Relaxed structures: R-3m KLaO2(0001) on Pmc21 AlInN2(010) [wurtzite (10-10)]

6 cells of KLaO2(0001) on 4 of AlInN2(010), with [1-100] along [100]; the film is strained by +2.5% and −3.4% in the plane and +0.5% along its normal. The learned potential PET-MAD placed the film on the substrate, for up to three pairs of terminations. DFT then relaxed up to 6 Å on each side of the interface, with the rest of the substrate held and the rest of the film rigid, and the same atoms of each slab alone.

The interface (32 Al, 32 In, 18 K, 18 La, 64 N and 36 O atoms), relaxed in r2SCAN+rVV10:
200
Lattice="6.5761 0 0 0 10.7364 0 0 0 56" pbc="T T F"
N 0 3.134 7.179
N 3.288 3.134 7.179
N 0 8.502 7.179
N 3.288 8.502 7.179
In 3.286 5.17 7.338
In 6.574 5.17 7.338
In 3.286 10.538 7.338
In 6.574 10.538 7.338
Al 1.645 2.661 7.962
Al 4.933 2.661 7.962
Al 1.645 8.029 7.962
Al 4.933 8.029 7.962
N 1.642 0.783 8.201
N 4.93 0.783 8.201
N 1.642 6.151 8.201
N 4.93 6.151 8.201
N 1.643 3.475 9.727
N 4.931 3.475 9.727
N 1.643 8.843 9.727
N 4.931 8.843 9.727
Al 1.644 5.346 9.942
Al 4.932 5.346 9.942
Al 1.644 10.714 9.942
Al 4.932 10.714 9.942
N 3.287 0.509 10.758
N 6.575 0.509 10.758
In 3.287 2.694 10.822
In 6.575 2.694 10.822
N 3.287 5.878 10.758
N 6.575 5.878 10.758
In 3.287 8.062 10.822
In 6.575 8.062 10.822
N 0 3.183 12.932
N 3.288 3.183 12.932
In 0 5.364 12.852
In 3.288 5.364 12.852
N 0 8.551 12.932
N 3.288 8.551 12.932
In 0 10.732 12.852
In 3.288 10.732 12.852
Al 1.644 2.673 13.796
Al 4.932 2.673 13.796
Al 1.644 8.041 13.796
Al 4.932 8.041 13.796
N 1.644 0.796 13.948
N 4.932 0.796 13.948
N 1.644 6.165 13.948
N 4.932 6.165 13.948
N 1.644 3.481 15.492
N 4.932 3.481 15.492
N 1.644 8.849 15.492
N 4.932 8.849 15.492
Al 1.644 5.357 15.644
Al 4.932 5.357 15.644
Al 1.644 10.725 15.644
Al 4.932 10.725 15.644
N 0 0.499 16.508
N 3.288 0.499 16.508
N 0 5.867 16.508
N 3.288 5.867 16.508
In 0 2.68 16.587
In 3.288 2.68 16.587
In 0 8.048 16.587
In 3.288 8.048 16.587
In 0 5.364 18.615
In 3.288 5.364 18.615
In 0 10.732 18.615
In 3.288 10.732 18.615
N 0 3.183 18.694
N 3.288 3.183 18.694
N 0 8.551 18.694
N 3.288 8.551 18.694
Al 1.644 2.673 19.558
Al 4.932 2.673 19.558
Al 1.644 8.041 19.558
Al 4.932 8.041 19.558
N 1.644 0.796 19.71
N 4.932 0.796 19.71
N 1.644 6.165 19.71
N 4.932 6.165 19.71
N 1.644 3.481 21.254
N 4.932 3.481 21.254
N 1.644 8.849 21.254
N 4.932 8.849 21.254
Al 1.644 5.357 21.406
Al 4.932 5.357 21.406
Al 1.644 10.725 21.406
Al 4.932 10.725 21.406
N 0 0.499 22.27
N 3.288 0.499 22.27
In 0 2.68 22.349
In 3.288 2.68 22.349
N 0 5.867 22.27
N 3.288 5.867 22.27
In 0 8.048 22.349
In 3.288 8.048 22.349
In 0.005 0.007 24.393
In 3.279 0.004 24.392
In 0.004 5.377 24.389
In 3.278 5.378 24.39
N 3.285 3.189 24.453
N 6.573 3.188 24.451
N 3.285 8.555 24.462
N 6.573 8.558 24.456
Al 1.639 2.66 25.271
Al 4.929 2.659 25.273
Al 1.635 8.029 25.289
Al 4.934 8.029 25.289
N 1.643 0.791 25.507
N 4.929 0.789 25.477
N 1.64 6.16 25.499
N 4.929 6.157 25.471
N 1.636 3.48 26.995
N 4.928 3.465 27.009
N 1.632 8.838 27.021
N 4.935 8.834 27.03
Al 4.931 5.349 27.219
Al 4.931 10.719 27.23
Al 1.636 5.351 27.271
Al 1.64 10.71 27.283
In 0.011 2.508 27.895
In 3.264 2.503 27.877
In 3.272 7.871 27.909
N 3.299 5.812 28.044
N 6.555 5.817 28.05
In 0.007 7.882 27.969
N 3.302 0.449 28.061
N 6.557 0.452 28.057
K 4.824 5.912 30.695
K 4.78 9.82 30.725
K 4.824 2.377 30.896
O 5.955 7.838 32.274
O 5.942 0.678 32.442
O 5.955 4.194 32.39
O 2.903 6.005 32.543
O 2.902 9.638 32.54
O 2.906 2.435 32.56
La 0.668 6.025 33.436
La 0.668 2.447 33.517
La 0.662 9.604 33.454
La 3.926 7.816 33.674
La 3.907 0.65 33.817
La 3.919 4.245 33.766
O 1.679 7.812 34.746
O 1.662 0.647 34.821
O 1.67 4.251 34.797
O 5.107 6.043 34.848
O 5.075 2.454 34.922
O 5.091 9.58 34.877
K 6.115 0.657 36.71
K 2.827 2.446 36.71
K 6.115 4.236 36.71
K 2.827 6.025 36.71
K 6.115 7.815 36.71
K 2.827 9.604 36.71
O 3.91 0.657 38.598
O 0.622 2.447 38.598
O 3.91 4.236 38.598
O 0.622 6.026 38.598
O 3.91 7.815 38.598
O 0.622 9.604 38.598
La 1.731 0.657 39.807
La 5.019 2.446 39.807
La 1.731 4.236 39.807
La 5.019 6.025 39.807
La 1.731 7.814 39.807
La 5.019 9.604 39.807
O 6.126 0.656 41.016
O 2.838 2.446 41.016
O 6.126 4.235 41.016
O 2.838 6.025 41.016
O 6.126 7.814 41.016
O 2.838 9.603 41.016
K 3.923 0.657 42.904
K 0.635 2.446 42.904
K 3.923 4.236 42.904
K 0.635 6.025 42.904
K 3.923 7.815 42.904
K 0.635 9.604 42.904
O 4.963 2.445 44.731
O 4.963 6.024 44.731
O 4.963 9.602 44.731
O 1.791 0.654 44.808
O 1.791 4.233 44.808
O 1.791 7.811 44.808
La 6.13 0.655 45.868
La 6.13 4.234 45.868
La 6.13 7.813 45.868
La 2.806 2.446 46.129
La 2.806 6.024 46.129
La 2.806 9.603 46.129
O 0.58 2.443 47.077
O 0.58 6.022 47.077
O 0.58 9.601 47.077
O 4.07 0.655 47.252
O 4.07 4.234 47.252
O 4.07 7.813 47.252
K 5.237 2.446 48.821
K 5.237 6.025 48.821
K 5.237 9.604 48.821

The strained slab of R-3m KLaO2(0001) alone (18 K, 18 La and 36 O atoms), relaxed in r2SCAN+rVV10:
72
Lattice="6.5761 0 0 0 10.7364 0 0 0 32" pbc="T T F"
K 4.796 2.444 7.02
K 4.796 6.023 7.02
K 4.796 9.601 7.02
O 5.94 0.655 8.519
O 5.94 4.234 8.519
O 5.94 7.812 8.519
O 2.895 2.444 8.719
O 2.895 6.023 8.719
O 2.895 9.602 8.719
La 0.659 2.445 9.668
La 0.659 6.023 9.668
La 0.659 9.602 9.668
La 3.908 0.655 9.951
La 3.908 4.234 9.951
La 3.908 7.813 9.951
O 1.667 0.655 10.975
O 1.667 4.234 10.975
O 1.667 7.812 10.975
O 5.104 2.444 11.059
O 5.104 6.023 11.059
O 5.104 9.602 11.059
K 6.116 0.654 12.904
K 2.828 2.443 12.904
K 6.116 4.233 12.904
K 2.828 6.022 12.904
K 6.116 7.811 12.904
K 2.828 9.601 12.904
O 3.911 0.654 14.793
O 0.623 2.444 14.793
O 3.911 4.233 14.793
O 0.623 6.022 14.793
O 3.911 7.812 14.793
O 0.623 9.601 14.793
La 1.732 0.654 16.001
La 5.02 2.443 16.001
La 1.732 4.232 16.001
La 5.02 6.022 16.001
La 1.732 7.811 16.001
La 5.02 9.601 16.001
O 6.128 0.653 17.21
O 2.839 2.442 17.21
O 6.128 4.232 17.21
O 2.839 6.021 17.21
O 6.128 7.811 17.21
O 2.839 9.6 17.21
K 3.924 0.654 19.099
K 0.636 2.443 19.099
K 3.924 4.233 19.099
K 0.636 6.022 19.099
K 3.924 7.811 19.099
K 0.636 9.601 19.099
O 4.964 2.442 20.925
O 4.964 6.02 20.925
O 4.964 9.599 20.925
O 1.792 0.651 21.002
O 1.792 4.23 21.002
O 1.792 7.808 21.002
La 6.131 0.652 22.062
La 6.131 4.231 22.062
La 6.131 7.809 22.062
La 2.807 2.442 22.323
La 2.807 6.021 22.323
La 2.807 9.6 22.323
O 0.581 2.44 23.271
O 0.581 6.019 23.271
O 0.581 9.598 23.271
O 4.072 0.652 23.446
O 4.072 4.231 23.446
O 4.072 7.81 23.446
K 5.238 2.443 25.015
K 5.238 6.022 25.015
K 5.238 9.601 25.015
